Relaxed crystal structures

ZnC4H2O4·2H2O (P21/c), relaxed in r2SCAN+rVV10:
{"group": "P2_1/c", "cell": {"a": 3.319, "b": 10.155, "c": 8.812, "beta": 95.94}, "sites": [["Zn", "2a", 0, 0, 0], ["H", "4e", 0.1684, 0.1308, 0.5645], ["H", "4e", 0.4478, 0.2084, 0.9231], ["H", "4e", 0.5248, 0.6773, 0.3923], ["C", "4e", 0.0854, 0.0558, 0.4794], ["C", "4e", 0.1627, 0.0804, 0.3191], ["O", "4e", 0.0524, 0.5084, 0.7234], ["O", "4e", 0.335, 0.1869, 0.288], ["O", "4e", 0.502, 0.1396, 0.0051]]}

ZnH4C4O4 (C2/c), relaxed in r2SCAN+rVV10:
{"group": "C2/c", "cell": {"a": 6.862, "b": 6.857, "c": 10.456, "beta": 96.72}, "sites": [["Zn", "4e", 0, 0.0033, 0.25], ["H", "8f", 0.1057, 0.3726, 0.6082], ["H", "8f", 0.2194, 0.4745, 0.4847], ["C", "8f", 0.0977, 0.4965, 0.5419], ["C", "8f", 0.1391, 0.3241, 0.1227], ["O", "8f", 0.0189, 0.1839, 0.1078], ["O", "8f", 0.2091, 0.1845, 0.7956]]}

ZnC4O4·2H2O (C2/c), relaxed in r2SCAN+rVV10:
{"group": "C2/c", "cell": {"a": 13.175, "b": 6.845, "c": 7.783, "beta": 123.74}, "sites": [["Zn", "4c", 0.25, 0.25, 0], ["H", "8f", 0.025, 0.1895, 0.9367], ["H", "8f", 0.1371, 0.0859, 0.1368], ["C", "8f", 0.0422, 0.3609, 0.3395], ["C", "8f", 0.1411, 0.3723, 0.5544], ["O", "8f", 0.1062, 0.1321, 0.9972], ["O", "8f", 0.1254, 0.2854, 0.6811], ["O", "8f", 0.2342, 0.4676, 0.5995]]}

ZnH8C6O4 (P-1), relaxed in r2SCAN+rVV10:
{"group": "P-1", "cell": {"a": 4.813, "b": 6.594, "c": 11.42, "alpha": 106.17, "beta": 94.13, "gamma": 94.55}, "sites": [["Zn", "2i", 0.2445, 0.2034, 0.0883], ["H", "2i", 0.0859, 0.8032, 0.3346], ["H", "2i", 0.0866, 0.8377, 0.6154], ["H", "2i", 0.1971, 0.4491, 0.5663], ["H", "2i", 0.2551, 1.0009, 0.5372], ["H", "2i", 0.4333, 0.9569, 0.6683], ["H", "2i", 0.4989, 0.3118, 0.5633], ["H", "2i", 0.5087, 0.3539, 0.7851], ["H", "2i", 0.5209, 0.5831, 0.6439], ["C", "2i", 0.0496, 0.1223, 0.827], ["C", "2i", 0.1137, 0.174, 0.7097], ["C", "2i", 0.1933, 0.5639, 0.8187], ["C", "2i", 0.2304, 0.9803, 0.6275], ["C", "2i", 0.3149, 0.3761, 0.7367], ["C", "2i", 0.3867, 0.4334, 0.6206], ["O", "2i", 0.0694, 0.4508, 0.1783], ["O", "2i", 0.1678, 0.0022, 0.1788], ["O", "2i", 0.2219, 0.2008, 0.9199], ["O", "2i", 0.3469, 0.7313, 0.8766]]}
